Relaxed structures: Pm-3n W(100) on I41/amd YSi2(001)

5 cells of W(100) on 8 of YSi2(001), with [02-1] along [1-10]; the film is strained by −0.7% and −0.7% in the plane and +0.6% along its normal. The learned potential PET-MAD placed the film on the substrate, for up to three pairs of terminations. DFT then relaxed up to 6 Å on each side of the interface, with the rest of the substrate held and the rest of the film rigid, and the same atoms of each slab alone.

The interface (Si64W100Y32), relaxed in r2SCAN+rVV10:
196
Lattice="7.9054 7.9054 0 -7.9054 7.9054 0 0 0 40.32" pbc="T T F"
Si -1.973 3.947 7.193
Si 1.979 3.947 7.193
Si -5.926 7.9 7.193
Si -1.973 7.9 7.193
Si 1.979 7.9 7.193
Si 5.932 7.899 7.193
Si -1.973 11.852 7.193
Si 1.979 11.852 7.193
Y 0.004 1.974 8.289
Y -3.948 5.926 8.289
Y 0.004 5.926 8.289
Y 3.957 5.926 8.289
Y -3.948 9.879 8.289
Y 0.004 9.879 8.289
Y 3.957 9.879 8.289
Y 0.005 13.832 8.289
Si -1.973 3.949 9.481
Si 1.98 3.949 9.481
Si -5.926 7.902 9.481
Si -1.973 7.902 9.481
Si 1.98 7.902 9.481
Si 5.932 7.902 9.481
Si -1.973 11.854 9.481
Si 1.98 11.854 9.481
Si -1.973 1.973 10.73
Si -5.926 5.926 10.73
Si -1.973 5.926 10.73
Si 1.98 5.926 10.73
Si -5.926 9.879 10.73
Si -1.973 9.879 10.73
Si 1.98 9.879 10.73
Si -1.973 13.831 10.73
Y 0 -0.001 11.921
Y -3.953 3.951 11.921
Y 0 3.951 11.921
Y 3.953 3.951 11.921
Y -3.953 7.904 11.921
Y 0 7.904 11.921
Y 3.953 7.904 11.921
Y 0 11.857 11.921
Si -1.976 1.976 13.039
Si 1.976 1.976 13.039
Si -5.929 5.929 13.039
Si -1.976 5.929 13.039
Si 1.976 5.929 13.039
Si 5.929 5.929 13.039
Si -1.976 9.882 13.039
Si 1.976 9.882 13.039
Si 0 1.976 14.291
Si -3.953 5.929 14.291
Si 0 5.929 14.291
Si 3.953 5.929 14.291
Si -3.953 9.882 14.291
Si 0 9.882 14.291
Si 3.953 9.882 14.291
Si 0 13.835 14.291
Y -1.949 11.866 15.349
Y 1.932 3.945 15.398
Y -5.926 7.943 15.401
Y -1.949 7.906 15.407
Y 2.005 7.862 15.399
Y 5.926 7.917 15.428
Y 2.018 11.878 15.408
Y -1.988 3.932 15.463
Si -3.935 5.907 16.616
Si 0.032 5.853 16.638
Si 0.152 9.858 16.568
Si 0.027 13.986 16.579
Si -0.012 1.994 16.658
Si 3.863 9.872 16.692
Si 3.94 5.367 16.94
Si -3.991 10.398 16.871
Si 0.047 11.89 17.646
Si 3.958 7.74 17.707
Si -3.95 8.048 17.682
Si 0.128 7.899 17.767
Si -0.004 0.085 18.005
Si 0.008 3.927 18.035
Si 3.894 11.841 17.991
Y -5.947 5.991 18.745
Y -1.892 9.887 18.693
Y -1.962 6.032 18.757
Y -1.805 13.835 18.797
Y 5.866 9.871 18.927
Y 1.887 5.968 18.996
Y -5.95 9.825 19.031
Si -3.944 11.855 19.167
Y 2.293 9.723 19.759
Si 0.289 11.882 19.95
Si 4.099 7.483 20.016
Si -0.209 8.168 20.022
Si -3.963 7.834 20.116
Si 0.42 4.141 20.653
Si -3.995 5.539 20.744
Si 7.437 8.039 20.73
Si -2.21 11.745 20.826
W 3.032 4.081 21.642
W -6.099 7.255 21.725
W -1.581 5.476 21.836
W -0.17 10.265 21.755
W 4.841 8.819 21.901
W 1.952 12.289 21.942
W -0.35 13.357 21.881
W 5.137 6.059 22.032
W -2.008 8.304 21.953
W 1.15 2.007 22.071
W -1.186 2.794 22.108
W 2.785 6.81 22.086
W -4.321 9.296 22.088
W 4.339 11.43 22.14
W 0.431 7.515 22.22
W 2.34 9.543 23.045
W 0.839 4.837 23.102
W -3.917 6.425 23.125
W 7.164 7.971 23.22
W -2.388 11.143 23.161
W 3.575 5.201 24.426
W -5.898 8.358 24.441
W 0.381 11.531 24.362
W 1.208 13.912 24.402
W 0.026 2.452 24.5
W 2.783 2.864 24.455
W -1.961 4.426 24.451
W -1.196 6.789 24.473
W 1.598 7.186 24.529
W 4.368 7.593 24.47
W -3.144 8.767 24.474
W -0.408 9.185 24.454
W 5.134 9.944 24.511
W 3.143 11.941 24.474
W -1.569 13.508 24.451
W 2.367 9.572 25.65
W 0.789 4.819 25.684
W -3.942 6.396 25.685
W 7.127 7.974 25.717
W -2.366 11.153 25.704
W 1.193 2.055 26.981
W -1.178 2.846 26.98
W -3.55 3.636 26.981
W 3.168 4.032 26.98
W -1.575 5.613 26.98
W 5.146 6.008 26.98
W 2.774 6.799 26.981
W -6.319 7.194 26.98
W 0.403 7.589 26.98
W -1.969 8.38 26.981
W 4.749 8.775 26.98
W -4.34 9.17 26.98
W 0.006 10.356 26.98
W 1.984 12.332 26.98
W -0.388 13.123 26.981
W 0.799 4.823 28.223
W -3.945 6.404 28.223
W 7.123 7.985 28.223
W 2.38 9.566 28.223
W -2.364 11.147 28.223
W 0.009 2.451 29.494
W 2.776 2.852 29.52
W -1.967 4.433 29.52
W 3.563 5.208 29.518
W -1.18 6.789 29.518
W 1.59 7.194 29.494
W 4.357 7.595 29.52
W -5.923 8.37 29.518
W -3.153 8.775 29.494
W -0.386 9.176 29.52
W 5.144 9.951 29.518
W 0.401 11.532 29.518
W 3.171 11.938 29.494
W -1.572 13.519 29.494
W 1.195 13.92 29.52
W 0.798 4.82 30.769
W -3.945 6.401 30.769
W 7.122 7.982 30.769
W 2.379 9.563 30.769
W -2.364 11.144 30.769
W 1.208 2.049 31.955
W -1.18 2.847 31.955
W -3.535 3.63 31.955
W 5.144 6.009 31.955
W 2.789 6.792 31.955
W 0.401 7.59 31.955
W -1.954 8.373 31.955
W -4.342 9.171 31.955
W 1.982 12.334 31.955
W -0.373 13.116 31.955
W 3.174 4.031 32.19
W -1.569 5.612 32.19
W -6.312 7.193 32.19
W 4.755 8.774 32.19
W 0.012 10.356 32.19
W 0.802 4.817 33.159
W -3.941 6.399 33.159
W 7.126 7.98 33.159
W 2.383 9.561 33.159
W -2.36 11.142 33.159

The strained slab of Pm-3n W(100) alone (W100), relaxed in r2SCAN+rVV10:
100
Lattice="7.9054 7.9054 0 -7.9054 7.9054 0 0 0 25.6" pbc="T T F"
W 3.175 4.056 7.215
W -1.568 5.638 7.214
W -6.311 7.219 7.214
W 4.757 8.8 7.215
W 0.014 10.381 7.216
W 1.212 2.077 7.332
W -1.185 2.874 7.331
W -3.531 3.658 7.332
W 5.14 6.036 7.331
W 2.793 6.82 7.332
W 0.396 7.617 7.331
W -1.95 8.401 7.332
W -4.347 9.198 7.331
W 1.978 12.362 7.331
W -0.369 13.146 7.331
W 0.803 4.847 8.217
W -3.939 6.428 8.217
W 7.129 8.009 8.217
W 2.385 9.59 8.216
W -2.359 11.171 8.216
W 0.013 2.475 9.703
W 2.782 2.882 9.696
W -1.961 4.463 9.696
W 3.568 5.23 9.696
W -1.175 6.811 9.696
W 1.594 7.218 9.703
W 4.363 7.625 9.696
W -5.918 8.392 9.695
W -3.149 8.8 9.703
W -0.38 9.207 9.696
W 5.15 9.973 9.696
W 0.406 11.554 9.696
W 3.175 11.962 9.703
W -1.568 13.543 9.703
W 1.201 13.95 9.696
W 0.803 4.847 10.88
W -3.94 6.428 10.88
W 7.128 8.009 10.879
W 2.385 9.59 10.879
W -2.359 11.171 10.879
W 1.199 2.08 12.198
W -1.172 2.87 12.197
W -3.544 3.661 12.198
W 3.175 4.056 12.197
W -1.569 5.638 12.197
W 5.153 6.032 12.197
W 2.78 6.823 12.198
W -6.312 7.219 12.197
W 0.409 7.613 12.197
W -1.963 8.404 12.198
W 4.755 8.8 12.197
W -4.334 9.195 12.197
W 0.012 10.381 12.197
W 1.99 12.357 12.197
W -0.382 13.148 12.198
W 0.805 4.848 13.441
W -3.938 6.429 13.441
W 7.129 8.01 13.441
W 2.386 9.591 13.441
W -2.357 11.172 13.441
W 0.015 2.476 14.712
W 2.782 2.876 14.737
W -1.961 4.458 14.737
W 3.569 5.233 14.736
W -1.174 6.814 14.736
W 1.596 7.219 14.712
W 4.364 7.62 14.737
W -5.917 8.395 14.736
W -3.147 8.8 14.712
W -0.38 9.201 14.737
W 5.15 9.976 14.736
W 0.407 11.557 14.736
W 3.177 11.962 14.712
W -1.566 13.543 14.712
W 1.201 13.944 14.737
W 0.804 4.844 15.986
W -3.939 6.425 15.986
W 7.129 8.007 15.986
W 2.385 9.588 15.986
W -2.358 11.169 15.986
W 1.215 2.073 17.172
W -1.174 2.872 17.172
W -3.529 3.654 17.172
W 5.15 6.034 17.172
W 2.796 6.816 17.172
W 0.407 7.615 17.172
W -1.948 8.398 17.172
W -4.336 9.196 17.172
W 1.988 12.358 17.172
W -0.366 13.141 17.172
W 3.181 4.056 17.408
W -1.562 5.637 17.408
W -6.306 7.218 17.408
W 4.762 8.799 17.408
W 0.019 10.38 17.408
W 0.809 4.842 18.377
W -3.935 6.423 18.377
W 7.133 8.004 18.377
W 2.39 9.585 18.377
W -2.354 11.166 18.377

The interface (Si64W100Y32), relaxed in r2SCAN+rVV10:
196
Lattice="7.9054 7.9054 0 -7.9054 7.9054 0 0 0 40.32" pbc="T T F"
Si -1.973 3.947 7.416
Si 1.979 3.947 7.416
Si -5.926 7.9 7.416
Si -1.973 7.9 7.416
Si 1.979 7.9 7.416
Si 5.932 7.899 7.416
Si -1.973 11.852 7.416
Si 1.979 11.852 7.416
Y 0.004 1.974 8.512
Y -3.948 5.926 8.512
Y 0.004 5.926 8.512
Y 3.957 5.926 8.512
Y -3.948 9.879 8.512
Y 0.004 9.879 8.512
Y 3.957 9.879 8.512
Y 0.005 13.832 8.512
Si -1.973 3.949 9.704
Si 1.98 3.949 9.704
Si -5.926 7.902 9.704
Si -1.973 7.902 9.704
Si 1.98 7.902 9.704
Si 5.932 7.902 9.704
Si -1.973 11.854 9.704
Si 1.98 11.854 9.704
Si -1.973 1.973 10.953
Si -5.926 5.926 10.953
Si -1.973 5.926 10.953
Si 1.98 5.926 10.953
Si -5.926 9.879 10.953
Si -1.973 9.879 10.953
Si 1.98 9.879 10.953
Si -1.973 13.831 10.953
Y 0 -0.001 12.145
Y -3.953 3.951 12.145
Y 0 3.951 12.145
Y 3.953 3.951 12.145
Y -3.953 7.904 12.145
Y 0 7.904 12.145
Y 3.953 7.904 12.145
Y 0 11.857 12.145
Si -1.976 1.976 13.262
Si 1.976 1.976 13.262
Si -5.929 5.929 13.262
Si -1.976 5.929 13.262
Si 1.976 5.929 13.262
Si 5.929 5.929 13.262
Si -1.976 9.882 13.262
Si 1.976 9.882 13.262
Si 0 1.976 14.514
Si -3.953 5.929 14.514
Si 0 5.929 14.514
Si 3.953 5.929 14.514
Si -3.953 9.882 14.514
Si 0 9.882 14.514
Si 3.953 9.882 14.514
Si 0 13.835 14.514
Y 1.976 3.952 15.645
Y -5.912 7.889 15.614
Y -1.978 7.906 15.578
Y 1.959 7.921 15.613
Y 5.929 7.905 15.612
Y 1.977 11.859 15.638
Y -1.95 4.009 15.668
Y -2.004 11.801 15.668
Si 0.091 2.003 16.806
Si 3.862 5.898 16.806
Si 3.931 9.982 16.793
Si 0.021 13.735 16.793
Si 0.035 6.196 17.055
Si -3.891 6.287 17.137
Si -0.065 9.521 17.139
Si -3.992 9.608 17.066
Si 3.947 7.945 17.983
Si 0.004 15.769 17.987
Si 3.834 3.869 18.073
Si 0.116 4.033 18.07
Si -3.918 4.082 18.057
Si -0.034 11.728 18.055
Y -1.941 1.975 18.763
Y 5.891 5.928 18.764
Y 2.167 9.914 19.137
Y 1.786 13.802 19.141
Si -3.949 7.821 19.214
Si -0.008 7.998 19.224
Y 1.708 1.854 19.318
Y 2.235 6.048 19.299
Y -1.749 5.708 19.47
Y -2.207 10.109 19.478
Si 4.343 11.226 20.73
Si -0.386 12.48 20.727
Si 3.286 3.778 20.813
Si 0.672 4.142 20.819
Si 7.187 7.668 20.845
Si 4.676 8.142 20.848
Si -3.994 5.858 21.036
Si 0.044 9.934 21.036
W -1.213 2.361 21.65
W 5.171 5.539 21.649
W 0.331 7.2 21.662
W -4.275 8.583 21.658
W 1.977 11.852 21.716
W 1.595 2.753 22.891
W -0.455 4.796 22.904
W 2.363 5.145 22.893
W 3.173 7.484 22.901
W -7.119 8.318 22.896
W -3.496 11.003 22.898
W -3.163 4.351 23.049
W -5.246 6.349 23.017
W -2.375 6.733 22.959
W -1.575 9.069 22.962
W 1.296 9.45 23.017
W 3.988 9.858 23.027
W -0.788 11.45 23.046
W -0.031 13.848 23.026
W 5.932 7.901 23.077
W -1.156 2.39 24.176
W 5.113 5.506 24.175
W 0.403 7.121 24.199
W -4.352 8.68 24.197
W 1.978 11.853 24.231
W 1.195 1.588 25.439
W 3.166 3.555 25.429
W 0.791 4.34 25.431
W 2.762 6.308 25.441
W -1.569 5.144 25.457
W -3.952 5.926 25.484
W -6.322 6.723 25.487
W 7.121 7.52 25.497
W -1.975 7.9 25.47
W 4.741 8.281 25.498
W 2.373 9.078 25.487
W 0.003 9.875 25.484
W -2.38 10.657 25.455
W 4.359 11.056 25.499
W -0.403 12.651 25.497
W -1.172 2.373 26.739
W 5.13 5.524 26.739
W 0.402 7.106 26.736
W -4.352 8.697 26.735
W 1.978 11.854 26.759
W 1.582 2.762 27.995
W -3.161 4.343 27.995
W -0.393 4.739 27.995
W 2.373 5.133 27.994
W -5.136 6.32 27.995
W -2.37 6.714 27.994
W 3.164 7.505 27.995
W 5.932 7.901 27.995
W -7.113 8.295 27.994
W -1.58 9.086 27.995
W 1.188 9.482 27.995
W 3.954 9.876 27.994
W -3.555 11.063 27.995
W -0.789 11.457 27.994
W 0.001 13.83 27.995
W -1.184 2.366 29.295
W 5.141 5.529 29.295
W 0.397 7.11 29.295
W -4.346 8.691 29.295
W 1.978 11.853 29.295
W 1.192 1.578 30.473
W 3.177 3.549 30.484
W 0.789 4.346 30.484
W -1.566 5.13 30.484
W -3.955 5.927 30.484
W 2.773 6.321 30.473
W -6.309 6.711 30.484
W 7.113 7.508 30.484
W -1.97 7.902 30.473
W 4.758 8.292 30.484
W 2.37 9.089 30.484
W 0.015 9.873 30.484
W -2.374 10.67 30.484
W 4.354 11.065 30.473
W -0.389 12.646 30.473
W -1.18 2.363 31.946
W 5.144 5.525 31.946
W 0.401 7.106 31.946
W -4.342 8.687 31.946
W 1.982 11.85 31.946
W 1.587 2.763 32.823
W -3.156 4.344 32.823
W 2.377 5.131 32.827
W -2.366 6.713 32.827
W 3.168 7.506 32.823
W -7.109 8.294 32.827
W -1.575 9.087 32.823
W 3.958 9.875 32.827
W -0.785 11.456 32.827
W 0.006 13.83 32.823
W -0.388 4.746 32.959
W -5.132 6.327 32.959
W 5.936 7.908 32.959
W 1.193 9.489 32.959
W -3.551 11.07 32.959

The strained slab of Pm-3n W(100) alone (W100), relaxed in r2SCAN+rVV10:
100
Lattice="7.9054 7.9054 0 -7.9054 7.9054 0 0 0 25.6" pbc="T T F"
W -1.185 2.371 7.234
W 5.139 5.533 7.234
W 0.395 7.115 7.234
W -4.349 8.695 7.234
W 1.977 11.857 7.234
W -0.395 4.742 8.261
W -5.138 6.323 8.261
W 5.929 7.904 8.261
W 1.186 9.486 8.261
W -3.557 11.067 8.261
W 1.581 2.756 8.398
W -3.162 4.337 8.398
W 2.372 5.145 8.398
W -2.372 6.726 8.399
W 3.162 7.499 8.398
W -7.115 8.307 8.399
W -1.581 9.08 8.398
W 3.953 9.889 8.398
W -0.79 11.469 8.398
W 0 13.823 8.397
W -1.186 2.369 9.622
W 5.138 5.532 9.622
W 0.396 7.112 9.622
W -4.349 8.694 9.622
W 1.976 11.856 9.622
W 3.166 3.554 10.848
W 0.787 4.346 10.848
W -1.578 5.135 10.849
W -3.956 5.927 10.849
W -6.321 6.717 10.848
W 7.112 7.508 10.848
W 4.747 8.297 10.848
W 2.368 9.089 10.848
W 0.004 9.879 10.849
W -2.375 10.671 10.848
W 1.186 1.579 10.904
W 2.767 6.322 10.904
W -1.976 7.903 10.904
W 4.348 11.065 10.904
W -0.396 12.647 10.904
W -1.186 2.369 12.176
W 5.138 5.531 12.177
W 0.395 7.112 12.177
W -4.348 8.694 12.177
W 1.976 11.856 12.176
W 1.58 2.763 13.403
W -3.163 4.345 13.403
W -0.395 4.74 13.403
W 2.371 5.135 13.402
W -5.138 6.322 13.403
W -2.372 6.716 13.402
W 3.161 7.507 13.403
W 5.929 7.902 13.403
W -7.115 8.297 13.402
W -1.582 9.088 13.403
W 1.186 9.484 13.403
W 3.952 9.878 13.402
W -3.557 11.065 13.403
W -0.791 11.459 13.402
W -0.001 13.831 13.403
W -1.186 2.368 14.703
W 5.138 5.53 14.703
W 0.395 7.111 14.703
W -4.348 8.692 14.703
W 1.976 11.854 14.703
W 1.19 1.58 15.881
W 3.175 3.55 15.892
W 0.786 4.347 15.892
W -1.568 5.132 15.892
W -3.957 5.928 15.892
W 2.771 6.323 15.881
W -6.312 6.713 15.892
W 7.111 7.509 15.892
W -1.972 7.904 15.881
W 4.756 8.294 15.892
W 2.368 9.09 15.892
W 0.013 9.875 15.892
W -2.376 10.671 15.892
W 4.352 11.066 15.881
W -0.391 12.647 15.881
W -1.182 2.365 17.354
W 5.142 5.527 17.354
W 0.399 7.108 17.354
W -4.345 8.689 17.354
W 1.98 11.851 17.354
W 1.584 2.764 18.231
W -3.159 4.345 18.231
W 2.375 5.133 18.235
W -2.368 6.714 18.235
W 3.166 7.508 18.231
W -7.111 8.295 18.235
W -1.578 9.089 18.231
W 3.956 9.876 18.235
W -0.787 11.457 18.235
W 0.004 13.832 18.231
W -0.391 4.747 18.367
W -5.134 6.328 18.367
W 5.934 7.909 18.367
W 1.19 9.49 18.367
W -3.553 11.072 18.367
